Relaxed point defects in In3Te2 (R-3m)

Each is one defect in a periodic cell, named by the atoms that it adds and removes. Nearby atoms may have rearranged, and its site needn't be the most stable one. Unless it was free, the lattice is the bulk crystal's, which may come from another functional.

One interstitial Si atom (In39SiTe26), relaxed in r2SCAN+rVV10 with the lattice free:
66
Lattice="-6.5437 -6.2986 9.2526 -8.7373 2.5286 -9.2538 -0.0043 -0.001 -27.7593" pbc="T T T"
Te -6.525 1.251 -29.664
In -8.696 -0.001 -27.758
In -4.377 0.005 -27.74
Te -2.184 -1.241 -25.918
Te -10.896 -1.239 -25.814
Te -6.553 -1.245 -25.83
In -6.66 1.298 -24.182
In -4.493 -2.639 -24.117
In -13.074 -2.478 -24.141
In -8.744 -2.518 -24.095
Si -2.389 -0.982 -23.018
In -10.905 -3.765 -22.176
In -6.565 -3.812 -22.152
In -15.088 -3.701 -22.178
In -8.779 -0.004 -22.162
In -4.737 0.212 -22.177
Te -8.747 -5.043 -20.453
Te -10.94 -1.258 -20.449
Te -6.573 -1.295 -20.427
Te -2.161 -1.269 -20.287
In -6.543 -6.267 -18.504
In -13.141 -2.476 -18.529
In -8.779 -2.513 -18.498
In -4.371 -2.518 -18.53
In -6.576 1.256 -18.524
Te -10.974 -3.769 -16.597
Te -6.52 -3.758 -16.595
Te -8.732 0.009 -16.58
Te -4.368 0.005 -16.58
In -8.726 -4.711 -14.872
In -10.945 -1.222 -14.868
In -2.216 -1.245 -14.865
In -8.734 2.527 -14.873
In -6.54 -1.207 -14.85
In -13.14 -2.455 -12.934
In -4.376 -2.506 -12.91
In -8.755 -2.436 -12.878
In -6.546 1.288 -12.929
Te -6.586 -3.754 -11.19
Te -10.925 -3.725 -11.188
Te -8.734 0.046 -11.217
Te -4.382 0.021 -11.206
In -8.765 -4.984 -9.29
In -6.556 -1.224 -9.262
In -2.193 -1.244 -9.261
In -10.917 -1.21 -9.242
Te -13.07 -2.547 -7.368
Te -6.555 1.306 -7.357
Te -6.589 -6.272 -7.322
Te -8.743 -2.515 -7.35
Te -4.391 -2.511 -7.327
In -10.897 -3.783 -5.62
In -6.568 -3.747 -5.601
In -8.687 -0.024 -5.609
In -4.386 0.021 -5.622
In -10.886 -1.353 -3.658
In -6.542 -1.235 -3.657
In -2.203 -1.236 -3.664
In -8.728 -5.016 -3.648
Te -6.543 -6.293 -1.95
Te -4.365 -2.501 -1.953
Te -13.107 -2.504 -1.929
Te -8.692 -2.498 -1.901
In -10.906 -3.766 -0.007
In -6.544 -3.79 -0.006
Te -8.731 -5.02 1.933
